Relaxed structures: amorphous SiO2/HfO2 with an oxide layer of 50% B and 50% Eu

Each slab has the added oxide between SiO2 below and HfO2 above. Learned potentials melted, quenched and relaxed it. DFT then relaxed only its middle, for up to 12 steps.

A slab (B4Eu4Hf24O108Si24), relaxed in r2SCAN:
164
Lattice="10.5 0 0 0 10.5 0 0 0 29" pbc="T T F"
O 4.412 6.795 5.234
O 7.144 5.593 5.335
O 6.762 8.245 5.374
O 9.366 8.758 5.383
O 7.743 0.365 5.568
O 1.712 7.989 5.564
Si 6.051 6.814 5.749
O 9.973 4.476 5.817
O 1.966 5.513 5.77
Si 2.872 6.86 5.955
Si 7.913 9.271 5.963
O 7.751 3.126 6.113
Si 8.308 4.665 6.139
O 5.55 1.588 6.244
Si 0.274 8.526 6.202
Si 7.18 1.645 6.443
Si 0.908 4.649 6.676
O 0.64 10.018 6.694
O 3.124 0.401 6.795
O 1.903 3.441 7.199
Si 4.538 0.977 7.362
O 5.881 6.712 7.361
O 10.245 7.582 7.402
O 8.402 5.485 7.536
O 3.268 7.054 7.533
O 7.734 9.245 7.612
Si 1.796 0.036 7.665
O 4.245 4.676 7.737
O 7.498 1.3 8.021
O 0.429 5.288 8.109
Si 4.544 6.226 8.119
Si 3.195 3.532 8.211
Si 9.655 6.299 8.187
O 5.365 10.351 8.212
O 4.045 2.17 8.32
O 1.057 1.199 8.559
Si 6.973 10.341 8.57
O 2.264 9.379 8.71
O 9.218 7.002 9.582
O 9.887 9.855 9.609
O 2.682 3.821 9.716
O 4.716 6.529 9.679
Si 0.347 0.666 9.93
O 7.185 10.136 10.122
Si 9.747 8.361 10.342
Si 2.016 9.092 10.302
O 10.084 1.877 10.629
O 0.815 8.044 10.661
O 1.544 0.044 10.893
Si 3.919 6.91 11.027
O 3.342 8.465 11.006
Si 2.639 4.269 11.258
O 2.701 5.889 11.255
O 5.576 2.127 11.483
O 7.872 3.018 11.472
O 8.684 8.575 11.552
Si 7.647 9.866 11.664
Si 9.116 2.054 11.912
B 6.62 2.837 11.962
O 1.252 3.883 11.971
O 3.828 3.667 12.172
O 8.526 0.602 12.256
O 4.897 6.857 12.276
B 4.76 2.702 12.558
O 6.37 9.653 12.558
O 6.145 3.488 13.117
O 9.842 2.746 13.166
Eu 6.669 5.757 13.3
Si 0.865 3.277 13.426
Eu 4.696 8.809 13.506
O 4.438 1.843 13.678
O 1.743 1.949 13.76
O 8.682 6.045 13.961
O 2.867 10.163 14.253
Si 3.059 1.267 14.403
O 6.223 7.526 14.46
O 1.161 4.345 14.611
O 0.148 7.412 15.243
Si 9.235 6.667 15.327
O 5.951 5.056 15.407
O 7.49 1.652 15.648
Eu 5.754 2.883 15.73
O 9.735 0.191 15.931
O 3.355 1.708 15.933
Eu 0.867 9.342 15.869
O 9.952 2.789 15.973
O 4.405 8.537 15.979
O 8.157 7.591 16.166
Si 8.962 1.541 16.291
Hf 5.88 6.886 16.253
Hf 0.572 4.262 16.448
O 9.389 5.389 16.447
B 5.034 9.27 16.911
O 6.152 8.675 17.527
O 4.785 10.489 17.463
O 1.621 5.738 17.59
O 6.903 3.468 17.724
O 4.426 6.272 17.707
O 1.971 10.276 17.691
O 4.382 3.115 17.794
O 1.721 2.961 17.861
Hf 3.262 1.327 17.977
O 8.952 1.825 17.962
O 6.973 6.362 17.997
Hf 8.326 8.212 18.09
O 10.248 8.863 18.072
Hf 8.276 4.817 18.226
Hf 3.311 4.733 18.336
O 7.912 10.177 18.507
O 10.142 4.267 18.837
B 8.515 0.895 18.988
O 9.324 6.635 18.962
Hf 0.725 6.314 19.346
Hf 0.913 9.83 19.32
Hf 5.889 3.036 19.411
Hf 5.899 9.982 19.382
O 4.762 1.258 19.514
Hf 0.418 2.55 19.458
Hf 5.59 6.731 19.511
O 9.876 0.773 19.706
O 4.657 8.443 19.686
O 1.988 1.21 19.803
O 4.751 4.769 19.765
O 1.698 8.04 19.839
O 7.398 1.404 19.867
O 2.023 4.754 19.924
O 7.194 8.136 19.894
O 7.386 4.535 19.968
O 0.845 2.914 21.51
O 6.091 2.915 21.534
O 0.844 6.413 21.51
O 6.09 6.415 21.533
O 0.843 9.913 21.51
O 6.09 9.914 21.534
O 3.373 2.907 21.719
O 8.618 2.917 21.718
O 3.372 6.409 21.716
O 8.617 6.414 21.718
O 3.373 9.91 21.719
O 8.615 9.915 21.72
Hf 2.258 1.159 21.998
Hf 7.503 1.165 22.015
Hf 2.258 4.659 21.995
Hf 7.503 4.664 22.016
Hf 2.258 8.16 21.995
Hf 7.503 8.163 22.015
Hf 4.838 2.908 23.117
Hf 10.095 2.914 23.098
Hf 4.837 6.409 23.115
Hf 10.095 6.412 23.097
Hf 4.838 9.908 23.117
Hf 10.094 9.913 23.098
O 0.886 1.163 23.465
O 3.69 1.158 23.538
O 6.133 1.162 23.489
O 8.947 1.166 23.532
O 0.889 4.66 23.466
O 3.69 4.659 23.533
O 6.134 4.662 23.491
O 8.949 4.665 23.534
O 0.887 8.164 23.464
O 3.69 8.158 23.533
O 6.134 8.16 23.49
O 8.948 8.163 23.532

A slab (B4Eu4Hf24O108Si24), relaxed in r2SCAN:
164
Lattice="10.5 0 0 0 10.5 0 0 0 29" pbc="T T F"
O 4.008 6.889 5.312
O 1.86 5.415 5.439
O 0.987 2.714 5.45
O 1.375 8.033 5.496
O 0.278 0.039 5.643
O 5.607 4.732 5.683
O 6.736 7.254 5.697
Si 2.464 6.873 5.909
O 9.162 8.438 5.85
O 5.872 1.86 6.033
Si 5.41 6.345 6.007
Si 0.933 4.253 6.072
Si 0.179 8.973 6.149
O 9.908 4.815 6.177
Si 1.073 1.298 6.302
O 6.916 9.828 6.296
O 2.594 0.757 6.523
Si 6.163 3.413 6.5
O 7.766 3.491 6.519
Si 7.649 8.38 6.488
Si 6.219 0.589 7.03
Si 8.824 4.387 7.318
O 2.664 7.051 7.529
O 1.383 4.031 7.601
O 5.21 6.527 7.605
O 4.829 0.07 7.726
O 0.377 8.959 7.748
O 0.527 1.597 7.832
Si 3.307 0.58 7.978
O 5.564 3.476 8.001
O 8.032 5.595 7.998
O 7.292 1.156 8.143
O 7.77 8.082 8.098
Si 3.836 6.4 8.456
O 3.392 2.081 8.601
Si 0.557 3.048 8.58
O 9.531 3.603 8.558
O 3.46 4.846 8.579
Si 4.21 3.451 8.864
O 2.446 10.055 8.94
Si 7.981 6.813 9.05
Si 1.071 9.264 9.175
Si 6.969 0.413 9.657
O 4.189 7.403 9.699
O 6.101 9.513 9.682
O 1.151 2.892 10.027
O 6.72 6.868 10.044
O 9.297 6.932 9.977
O 1.216 7.869 10.015
O 0.268 10.245 10.228
O 8.422 10.47 10.209
Si 5.598 8.047 10.255
O 4.573 3.455 10.44
O 6.267 1.458 10.673
B 9.599 0.079 10.815
Si 0.121 7.071 10.895
Si 5.706 2.834 11.403
O 0.529 5.562 11.375
O 6.851 3.827 11.829
O 5.527 8.23 11.84
Eu 1.17 2.104 11.991
O 9.709 0.616 12.12
B 10.306 4.893 12.342
O 10.332 7.908 12.283
O 9.979 3.602 12.442
O 4.941 2.344 12.815
O 2.8 0.873 12.994
O 7.533 9.911 13.112
Si 8.678 0.514 13.407
O 2.43 3.395 13.37
O 9.668 5.663 13.351
Hf 6.611 8.023 13.424
O 7.783 1.83 13.724
Si 3.434 2.204 13.653
Eu 7.895 4.124 13.695
Si 9.868 7.264 13.718
O 6.249 6.053 13.809
Eu 5.881 0.719 14.16
O 8.435 7.74 14.168
O 5.357 9.068 14.511
O 9.581 0.256 14.74
O 0.403 7.362 14.944
O 4.112 1.846 15.129
Si 5.31 5.794 15.14
O 3.885 6.596 15.073
O 5.46 4.269 15.534
O 9.516 2.696 15.701
O 8.006 4.446 16.019
Hf 4.301 8.335 16.01
Si 9.795 1.137 16.114
O 5.999 6.959 16.22
O 3.504 10.362 16.341
O 5.801 0.689 16.442
B 4.334 1.101 16.406
O 0.854 1.061 16.521
B 8.857 3.571 16.554
Hf 0.766 7.155 16.834
O 2.462 8.199 16.892
O 8.913 0.669 17.394
Hf 1.757 10.111 17.387
O 4.122 1.914 17.578
Eu 6.206 3.692 17.598
O 0.086 5.574 17.662
O 0.096 8.809 17.669
O 8.893 3.39 17.913
O 5.007 8.717 17.901
O 4.804 5.464 18.009
Hf 6.292 6.962 18.249
O 7.599 8.527 18.295
Hf 6.508 10.488 18.398
O 7.517 5.505 18.748
O 6.967 1.904 18.758
O 2.63 10.425 19.108
Hf 9.437 5.166 19.234
Hf 8.963 1.714 19.322
O 2.443 3.606 19.303
O 2.61 7.036 19.339
Hf 9.292 8.976 19.372
Hf 3.58 2.034 19.461
Hf 3.542 5.237 19.494
Hf 3.72 8.673 19.515
O 10.393 0.153 19.79
O 5.097 10.493 19.846
O 7.93 10.451 19.807
O 4.945 3.504 19.868
O 9.991 7.083 19.87
O 10.102 3.43 19.976
O 5.178 7.16 19.95
O 3.876 1.789 21.529
O 9.127 1.792 21.518
O 3.876 5.288 21.529
O 9.13 5.294 21.515
O 3.872 8.796 21.53
O 9.126 8.802 21.515
O 1.158 1.793 21.721
O 6.404 1.79 21.723
O 1.159 5.29 21.717
O 6.404 5.293 21.715
O 1.155 8.794 21.722
O 6.402 8.793 21.716
Hf 0.042 0.045 22.003
Hf 5.288 0.042 22.012
Hf 0.044 3.541 22
Hf 5.291 3.541 22.009
Hf 0.045 7.042 21.998
Hf 5.29 7.042 22.01
Hf 2.628 1.79 23.115
Hf 7.882 1.791 23.106
Hf 2.627 5.287 23.113
Hf 7.88 5.293 23.1
Hf 2.626 8.791 23.116
Hf 7.879 8.793 23.102
O 1.48 0.043 23.536
O 3.924 0.041 23.491
O 6.734 0.04 23.535
O 9.175 0.045 23.478
O 1.48 3.542 23.537
O 3.924 3.537 23.485
O 6.735 3.545 23.531
O 9.175 3.543 23.471
O 1.482 7.039 23.531
O 3.925 7.04 23.486
O 6.736 7.044 23.529
O 9.177 7.045 23.468

A slab (B4Eu4Hf24O108Si24), relaxed in r2SCAN:
164
Lattice="10.5 0 0 0 10.5 0 0 0 29" pbc="T T F"
O 7.545 0.778 5.205
O 10.329 0.141 5.321
O 1.851 8.677 5.433
O 4.796 1.503 5.549
O 2.276 0.732 5.699
O 6.737 3.185 5.717
O 2.401 5.958 5.651
Si 8.825 0.057 5.933
O 4.416 7.71 5.934
O 8.548 8.969 5.928
Si 6.364 1.635 5.962
Si 1.202 10.078 6.026
O 6.147 5.694 6.128
Si 2.773 7.508 6.086
O 2.776 3.269 6.209
Si 3.366 1.736 6.316
Si 2.027 4.667 6.618
O 0.393 4.509 6.665
Si 6.69 4.343 6.829
O 9.346 6.672 6.869
Si 5.548 6.995 6.89
Si 8.456 7.984 7.194
O 8.212 4.478 7.372
O 6.854 7.806 7.402
O 8.913 0.657 7.465
O 6.475 1.238 7.544
Si 9.656 5.201 7.48
O 0.888 9.844 7.616
O 2.497 7.604 7.686
O 3.584 1.217 7.831
O 5.593 3.934 7.971
O 2.55 5.073 8.107
O 4.798 6.534 8.25
Si 7.773 1.135 8.527
O 9.142 8.653 8.498
Si 3.217 6.475 8.596
Si 0.05 9.358 8.919
O 10.115 5.268 9.028
O 8.21 2.55 9.188
Si 4.042 1.011 9.366
O 0.734 7.975 9.409
Si 5.388 3.553 9.561
O 7.701 0.087 9.731
O 5.34 1.953 9.708
O 4.483 10.038 9.845
O 0.181 10.414 10.119
O 2.843 1.643 10.237
O 2.795 6.775 10.203
O 4 4.08 10.303
O 1.286 3.715 10.389
O 6.613 4.059 10.543
Si 0.052 4.741 10.483
Si 7.998 3.139 10.694
Si 1.285 7.372 10.756
Si 2.684 3.094 10.932
O 5.309 7.828 11.147
O 9.233 4.065 11.159
O 0.529 6.05 11.314
Si 5.08 9.401 11.25
Si 7.808 0.24 11.358
O 7.863 1.861 11.68
Si 0.226 10.035 11.744
O 6.412 10.134 11.839
O 1.018 8.552 11.855
Eu 4.588 5.995 11.999
O 9.082 9.968 12.003
O 3.975 9.762 12.412
O 2.806 3.077 12.502
O 0.945 0.566 12.683
O 3.384 7.685 13.365
B 4.132 8.956 13.512
O 5.528 5.888 13.802
Eu 1.889 1.837 14.196
O 1.742 6.278 14.223
B 2.264 7.536 14.176
O 10.319 2.815 14.534
O 4.907 9.081 14.562
B 9.291 3.474 14.765
O 8.198 4.103 14.873
O 1.939 8.614 14.935
O 2.758 3.881 15.019
O 5.942 3.655 15.49
B 6.969 4.52 15.511
Si 2.043 5.261 15.475
Eu 5.212 7.096 15.522
O 3.39 1.458 16.014
O 0.67 4.962 16.244
O 7.01 5.718 16.179
O 3.269 6.025 16.321
O 0.466 10.345 16.271
Hf 4.186 3.268 16.407
Si 1.185 8.9 16.373
O 0.344 7.63 16.824
O 2.346 9.184 17.58
O 8.997 1.894 17.69
O 5.146 1.962 17.73
O 2.725 3.888 17.806
O 5.22 9.775 17.835
Eu 7.047 0.669 17.898
O 8.745 4.553 17.9
Hf 10.477 5.833 17.872
O 5.307 7.013 17.876
O 8.771 9.748 17.923
Hf 3.606 0.571 17.998
O 5.287 4.501 17.991
Hf 10.377 0.561 18.117
O 1.747 1.354 18.16
Hf 7.122 5.824 18.317
Hf 3.62 5.791 18.433
O 8.923 6.952 18.418
O 1.663 6.553 18.77
Hf 8.9 3.18 19.366
Hf 5.327 8.502 19.406
O 7.1 2.132 19.542
Hf 1.875 2.959 19.466
Hf 5.336 3.135 19.515
Hf 2.028 8.414 19.492
Hf 8.631 8.585 19.49
O 0.002 1.946 19.748
O 3.659 1.933 19.683
O 0.198 4.513 19.659
O 6.966 7.351 19.702
O 0.16 9.483 19.725
O 3.723 7.308 19.806
O 3.524 9.813 19.847
O 7.072 4.608 19.931
O 7.029 9.851 19.897
O 3.625 4.529 20.021
O 1.855 3.407 21.569
O 5.356 3.407 21.567
O 8.858 3.409 21.565
O 1.848 8.658 21.562
O 5.357 8.657 21.562
O 8.867 8.659 21.562
O 1.855 0.685 21.756
O 5.356 0.682 21.758
O 8.858 0.685 21.753
O 1.853 5.933 21.758
O 5.355 5.932 21.759
O 8.856 5.935 21.754
Hf 0.104 4.816 22.049
Hf 7.106 4.819 22.049
Hf 0.106 10.066 22.047
Hf 3.603 10.071 22.045
Hf 7.109 10.07 22.043
Hf 3.603 4.818 22.052
Hf 5.356 2.154 23.148
Hf 8.858 2.152 23.147
Hf 1.853 7.405 23.146
Hf 5.356 7.404 23.145
Hf 8.857 7.404 23.145
Hf 1.855 2.151 23.151
O 0.102 3.444 23.523
O 3.606 3.447 23.524
O 7.107 3.446 23.519
O 0.106 8.696 23.524
O 3.602 8.697 23.513
O 7.108 8.697 23.513
O 0.106 1.001 23.574
O 3.605 1.005 23.572
O 7.107 1.005 23.571
O 0.103 6.253 23.574
O 3.604 6.258 23.574
O 7.106 6.257 23.572

A slab (B4Eu4Hf24O108Si24), relaxed in r2SCAN:
164
Lattice="10.5 0 0 0 10.5 0 0 0 29" pbc="T T F"
O 3.939 5.173 5.287
O 6.318 6.711 5.264
O 8.316 8.392 5.442
O 1.421 1.264 5.518
O 9.181 1.003 5.584
O 1.202 4.577 5.582
O 3.978 0.631 5.718
O 0.269 9.429 5.718
O 8.992 4.563 5.78
O 10.44 6.802 5.79
O 5.67 9.144 5.75
O 6.534 1.057 5.943
Si 5.37 5.598 5.955
Si 6.825 8.054 6.025
Si 0.126 0.5 6.101
O 6.305 4.277 6.112
Si 9.786 8.22 6.149
Si 2.709 4.539 6.174
Si 10.389 5.257 6.263
Si 5.329 0.082 6.393
Si 2.78 1.459 6.387
O 3.137 3.019 6.472
Si 7.97 1.132 6.665
Si 7.769 4.099 6.77
O 8.038 2.604 7.3
O 4.993 6.322 7.356
O 2.613 5.385 7.559
O 0.086 0.824 7.714
O 7.034 8.044 7.654
O 9.595 8.329 7.764
O 8.042 10.459 7.777
O 2.591 0.856 7.888
O 10.423 5.112 7.897
O 5.168 0.045 8.016
O 7.86 4.992 8.12
Si 8.206 8.943 8.343
Si 3.793 6.082 8.399
Si 1.27 0.757 8.815
Si 9.235 4.966 8.989
O 3.433 7.438 9.197
O 4.382 5.038 9.492
O 1.193 9.782 9.541
Si 4.926 0.333 9.586
O 9.312 6.355 9.819
O 8.271 8.829 9.932
O 4.169 1.742 9.998
O 1.125 1.851 9.978
O 9.254 3.831 10.147
O 3.975 9.687 10.165
O 6.361 0.429 10.348
Si 9.018 7.627 10.711
Si 3.803 8.117 10.665
Si 4.455 5.178 11.091
Si 1.057 9.288 11.075
O 5.361 8.058 11.316
O 10.415 8.16 11.32
Si 3.987 2.228 11.545
O 3.514 6.442 11.538
Si 1.055 1.625 11.601
O 7.85 2.161 11.643
O 5.961 5.527 11.61
O 2.42 8.537 11.627
Si 9.003 3.297 11.695
O 3.92 3.821 11.703
Si 6.697 1.031 11.834
O 0.641 0.087 11.938
O 7.974 7.189 11.88
Si 6.332 7.034 12.102
O 2.559 1.774 12.18
O 10.442 2.63 12.165
O 5.264 1.68 12.373
O 8.663 4.4 12.822
O 7.089 10.421 12.904
Eu 2.456 6.909 13.534
O 6.362 7.209 13.708
Eu 8.567 6.165 14.118
O 0.264 6.847 14.065
O 9.19 8.578 14.078
O 3.592 5.194 14.195
B 10.461 8.209 14.215
O 1.004 9.083 14.509
Eu 7.156 9.177 14.609
O 6.843 2.597 14.694
B 7.751 3.378 15.083
B 3.48 4.615 15.377
O 2.825 7.987 15.524
B 1.894 9.004 15.587
O 8.467 4.175 15.774
O 4.245 3.528 15.889
O 4.042 0.589 15.987
O 7.886 7.368 16.015
Hf 5.464 1.843 16.111
O 6.965 0.212 16.306
O 2.575 5.055 16.359
O 1.753 9.785 16.685
Eu 3.055 7.119 17.642
O 6.97 2.404 17.652
Hf 3.057 0.386 17.788
O 9.673 5.62 17.842
Hf 8.299 7.201 17.847
Hf 8.141 0.509 17.874
O 9.511 2.046 17.856
O 4.498 2.051 17.938
Hf 3.304 3.863 17.908
O 4.589 5.519 17.897
O 9.145 9.207 17.903
O 7.193 5.497 17.997
O 4.125 9.152 17.953
O 1.948 2.32 18.164
Hf 8.375 3.907 18.174
O 1.236 7.599 18.848
O 2.043 5.043 18.921
O 6.711 7.699 19.023
O 1.42 0.109 19.199
O 6.732 0.274 19.245
Hf 0.368 1.918 19.345
Hf 5.756 5.681 19.415
Hf 0.358 5.793 19.428
Hf 0.072 9.136 19.386
Hf 5.759 2.182 19.491
Hf 5.364 9.133 19.469
O 4.392 3.817 19.838
O 7.02 3.799 19.751
O 9.822 3.841 19.768
O 4.248 0.424 19.902
O 9.47 0.425 19.883
O 4.34 7.326 19.921
O 9.443 7.375 19.908
O 0.21 2.114 21.524
O 5.461 2.115 21.526
O 0.211 5.623 21.522
O 5.461 5.62 21.526
O 0.212 9.121 21.523
O 5.461 9.121 21.525
O 2.933 2.124 21.719
O 8.183 2.125 21.719
O 2.934 5.623 21.72
O 8.182 5.624 21.718
O 2.933 9.123 21.718
O 8.185 9.122 21.719
Hf 4.049 0.373 22.009
Hf 9.299 0.374 22.007
Hf 4.048 3.874 22.012
Hf 9.296 3.875 22.008
Hf 4.048 7.375 22.009
Hf 9.299 7.373 22.006
Hf 1.463 2.121 23.108
Hf 6.713 2.121 23.11
Hf 1.462 5.622 23.108
Hf 6.713 5.623 23.11
Hf 1.463 9.122 23.108
Hf 6.715 9.122 23.109
O 0.17 0.373 23.48
O 2.61 0.373 23.532
O 5.421 0.374 23.481
O 7.861 0.372 23.532
O 0.17 3.875 23.478
O 2.611 3.873 23.536
O 5.42 3.873 23.483
O 7.861 3.874 23.535
O 0.169 7.375 23.48
O 2.611 7.372 23.533
O 5.42 7.376 23.482
O 7.862 7.371 23.534

A slab (B4Eu4Hf24O108Si24), relaxed in r2SCAN:
164
Lattice="10.5 0 0 0 10.5 0 0 0 29" pbc="T T F"
O 1.486 5.811 5.132
O 1.448 0.438 5.426
O 2.027 2.975 5.388
O 0.643 8.482 5.488
O 9.312 0.175 5.807
O 3.98 1.221 5.803
Si 1.259 4.335 5.845
O 10.128 4.132 5.885
O 6.756 0.891 5.969
Si 1.515 7.2 6.041
O 5.111 9.277 6.049
Si 0.287 9.986 6.048
Si 2.407 1.551 6.122
O 3.102 7.544 6.255
Si 5.26 0.381 6.374
Si 8.188 0.898 6.781
Si 4.492 8.036 6.933
O 8.543 2.497 7.107
Si 9.067 4.085 7.14
O 7.865 5.227 7.061
O 5.612 6.841 7.128
O 1.867 4.511 7.348
O 0.76 6.857 7.447
O 0.387 9.993 7.671
O 2.063 1.444 7.752
Si 6.961 6.324 7.927
O 5.217 0.581 7.974
O 8.077 10.421 8.126
Si 0.943 5.465 8.268
O 10.018 4.666 8.391
O 7.754 7.709 8.36
O 4.125 8.691 8.39
Si 0.948 0.635 8.672
Si 7.737 9.156 9.046
Si 4.861 9.972 9.083
O 10.257 1.627 9.268
O 6.842 5.429 9.295
O 6.274 9.433 9.723
O 1.587 5.672 9.751
O 1.47 10.387 9.98
O 4.001 0.298 10.13
O 8.963 9.027 10.067
O 8.312 3.259 10.352
Si 9.458 2.083 10.647
Si 7.525 4.686 10.599
O 2.164 7.998 10.703
O 4.022 6.049 10.774
Si 2.427 6.424 10.94
Si 1.623 9.397 11.253
O 8.88 0.709 11.411
O 6.131 4.384 11.442
O 8.356 5.875 11.401
Si 3.521 0.85 11.561
O 0.028 2.799 11.615
Si 9.172 9.579 11.556
O 2.567 2.152 11.681
Si 5.164 5.66 11.853
O 0.198 9.301 12.011
O 4.944 1.321 12.229
O 6.138 6.92 12.186
O 2.713 10.107 12.224
O 8.265 8.521 12.447
O 2.103 6.13 12.499
Si 7.742 6.966 12.487
Si 1.247 2.49 12.623
B 5.734 0.352 12.879
O 4.522 5.072 13.225
O 5.289 9.621 13.214
O 7.947 3.71 13.479
O 0.876 1.271 13.608
O 1.582 3.753 13.565
O 6.667 0.882 13.708
Eu 5.912 3.022 14.008
O 8.056 6.37 13.998
Hf 2.742 5.187 14.13
Si 8.207 4.822 14.564
Hf 5.368 10.249 15.14
O 4.145 1.371 15.158
O 3.826 3.676 15.173
B 3.331 2.434 15.435
O 9.651 4.812 15.377
Hf 0.517 0.895 15.496
O 3.839 9.032 15.486
O 9.025 0.997 15.597
O 7.039 4.55 15.71
O 2.497 6.515 15.806
O 6.717 1.689 16.049
O 2.055 2.293 15.995
O 5.054 6.738 16.05
O 1.195 9.709 16.044
Si 3.73 7.589 16.141
B 7.922 1.068 16.351
O 6.551 9.329 16.426
B 9.918 4.715 16.702
Eu 6.912 6.479 17.045
O 0.706 4.659 17.173
O 0.502 1.123 17.628
O 8.889 4.658 17.652
O 7.991 0.788 17.761
Eu 7.008 3.151 17.819
O 3.284 7.955 17.77
O 0.759 7.81 17.94
O 8.541 7.984 17.908
O 3.04 4.378 18.038
Hf 1.616 9.711 17.966
O 2.975 0.904 18.058
Hf 1.845 2.68 18.101
Hf 1.878 6.175 18.065
Hf 7.137 9.381 18.335
O 5.907 4.97 18.467
O 6.032 7.668 18.764
O 5.342 2.529 19.125
O 5.454 9.996 19.309
Eu 9.586 1.058 19.402
O 0.385 3.028 19.394
Hf 4.381 4.347 19.496
Hf 9.779 7.866 19.457
O 0.315 9.674 19.474
Hf 4.195 0.977 19.597
Hf 9.586 4.57 19.639
O 0.515 6.028 19.572
Hf 4.346 8.131 19.567
O 3.324 6.278 19.834
O 8.23 2.966 19.896
O 2.977 2.71 20.01
O 8.268 9.624 20.019
O 3.005 9.657 19.992
O 8.456 6.244 20.061
O 9.478 0.996 21.646
O 9.48 4.494 21.649
O 4.231 0.987 21.658
O 4.235 4.489 21.655
O 4.235 7.981 21.661
O 9.482 7.99 21.65
O 1.704 0.982 21.842
O 6.95 0.997 21.849
O 1.704 4.481 21.843
O 1.708 7.98 21.849
O 6.953 4.499 21.854
O 6.953 7.993 21.853
Hf 2.821 2.733 22.135
Hf 8.066 2.746 22.134
Hf 2.823 6.23 22.139
Hf 8.068 6.245 22.138
Hf 2.821 9.733 22.14
Hf 8.066 9.746 22.133
Hf 0.231 0.984 23.23
Hf 5.482 0.992 23.243
Hf 0.232 4.482 23.233
Hf 5.482 4.492 23.245
Hf 0.233 7.982 23.234
Hf 5.484 7.989 23.247
O 4.188 2.741 23.612
O 9.438 2.742 23.606
O 4.185 6.233 23.62
O 9.436 6.24 23.611
O 4.185 9.739 23.619
O 9.435 9.745 23.604
O 1.38 2.73 23.656
O 6.631 2.743 23.665
O 1.377 6.229 23.657
O 6.63 6.245 23.671
O 1.376 9.732 23.657
O 6.628 9.743 23.662

A slab (B4Eu4Hf24O108Si24), relaxed in r2SCAN:
164
Lattice="10.5 0 0 0 10.5 0 0 0 29" pbc="T T F"
O 3.78 10.468 5.18
O 1.109 0.936 5.259
O 6.567 9.819 5.439
O 9.047 0.356 5.469
O 8.426 7.992 5.597
Si 2.573 0.771 5.939
Si 8.095 9.594 5.971
Si 10.237 1.318 6.094
O 10.096 2.97 6.104
O 6.473 6.124 6.096
Si 5.128 10.182 6.104
O 3.135 2.263 6.278
O 8.878 5.301 6.343
Si 7.968 6.648 6.453
O 5.051 3.951 6.623
O 5.435 1.147 6.786
O 4.681 8.892 6.989
Si 4.541 2.48 7.074
Si 9.962 4.317 7.066
Si 5.628 5.337 7.246
O 0.673 5.413 7.346
O 2.347 10.496 7.375
O 10.433 0.871 7.648
O 8.275 9.634 7.584
O 2.32 7.533 7.764
O 4.578 6.407 7.854
O 7.896 7.128 8.022
Si 3.906 7.888 8.003
Si 0.96 6.769 8.239
O 10.276 7.886 8.227
O 6.603 4.826 8.445
Si 1.273 0.52 8.479
O 9.624 3.639 8.513
Si 8.754 8.41 8.536
O 4.354 2.448 8.681
O 1.889 1.803 9.259
O 8.444 1.307 9.352
O 4.231 8.461 9.478
O 0.979 9.911 9.617
Si 9.044 2.767 9.747
Si 3.175 2.62 9.784
O 0.986 6.316 9.79
O 8.555 9.086 9.976
Si 6.729 4.729 10.063
O 2.677 4.132 10.175
Si 7.933 0.079 10.315
O 7.879 3.647 10.41
O 6.372 0.066 10.494
O 5.371 4.096 10.66
O 10.128 2.447 10.947
O 7.005 6.087 10.89
Si 3.954 8.109 11.028
O 3.592 6.535 11.085
O 3.853 2.058 11.191
Si 1.186 9.48 11.173
Si 0.382 6.54 11.287
Si 2.82 5.163 11.454
O 2.733 9.133 11.45
O 9.443 5.955 11.55
O 0.38 8.142 11.585
O 8.634 0.437 11.788
Si 4.738 3.301 11.904
O 0.743 0.247 12.085
Si 9.997 1.285 12.084
O 1.443 5.649 12.156
O 4.974 8.464 12.216
Si 7.963 6.133 12.254
Eu 5.409 0.282 12.413
O 3.681 4.337 12.576
O 5.749 2.54 12.844
O 7.892 7.538 13.018
O 7.673 4.857 13.197
O 9.797 1.926 13.567
O 3.873 0.026 14.102
Eu 7.618 2.907 14.097
O 6.899 0.416 14.159
Eu 4.044 8 14.321
Eu 8.074 8.926 14.62
O 1.944 1.365 14.865
B 3.115 0.703 15.013
O 1.955 8.185 14.995
O 4.349 6.085 15.326
O 5.883 8.797 15.277
Hf 0.102 1.64 15.432
O 10.135 10.285 15.561
O 6.024 2.357 15.663
Hf 5.811 0.167 15.93
O 9.146 3.048 15.909
O 2.359 4.217 15.873
O 9.278 7.764 16.134
O 3.706 0.714 16.268
Si 3.787 5.028 16.314
Hf 0.694 8.616 16.332
B 5.386 2.77 16.761
O 4.863 4.004 16.946
O 7.535 10.474 16.884
B 1.826 4.73 17.03
O 10.474 1.771 17.71
O 0.672 4.556 17.668
O 2.837 5.515 17.653
O 1.972 9.54 17.665
O 5.294 1.8 17.781
Hf 9.236 3.769 17.825
O 8.392 5.465 17.833
O 0.669 7.186 17.872
O 4.967 9.559 17.892
Hf 8.989 7.304 18.08
O 9.847 9.312 18.224
Hf 3.434 0.354 18.265
Hf 8.844 0.531 18.27
O 2.822 2.367 18.567
O 7.816 2.537 18.559
O 7.329 7.972 18.927
B 3.275 3.379 19.413
Hf 1.22 5.925 19.498
Hf 0.99 9.01 19.479
Hf 6.107 9.306 19.471
O 7.292 0.334 19.628
Hf 0.917 2.123 19.59
Hf 6.15 2.075 19.571
O 2.003 0.298 19.78
O 10.025 3.696 19.821
O 4.569 3.523 19.858
O 2.281 7.486 19.931
O 4.731 0.504 19.988
O 9.963 0.616 20.017
O 2.202 4.051 19.954
O 10.042 7.249 19.978
O 0.617 2.139 21.602
O 5.87 2.14 21.608
O 0.62 5.635 21.601
O 5.869 5.641 21.609
O 0.619 9.137 21.602
O 5.873 9.136 21.607
O 3.345 2.142 21.805
O 8.59 2.14 21.796
O 3.343 5.643 21.803
O 8.592 5.643 21.796
O 3.342 9.144 21.804
O 8.594 9.14 21.797
Hf 4.458 0.392 22.096
Hf 9.707 0.392 22.084
Hf 4.459 3.894 22.093
Hf 9.707 3.891 22.082
Hf 4.457 7.394 22.095
Hf 9.709 7.391 22.083
Hf 1.871 2.141 23.189
Hf 7.124 2.139 23.19
Hf 1.87 5.639 23.189
Hf 7.126 5.641 23.19
Hf 1.869 9.14 23.19
Hf 7.126 9.138 23.19
O 0.578 0.391 23.558
O 3.018 0.392 23.619
O 5.832 0.39 23.565
O 8.274 0.39 23.612
O 0.577 3.892 23.557
O 3.019 3.892 23.617
O 5.831 3.894 23.565
O 8.272 3.891 23.609
O 0.577 7.391 23.558
O 3.017 7.391 23.618
O 5.83 7.396 23.565
O 8.274 7.389 23.613
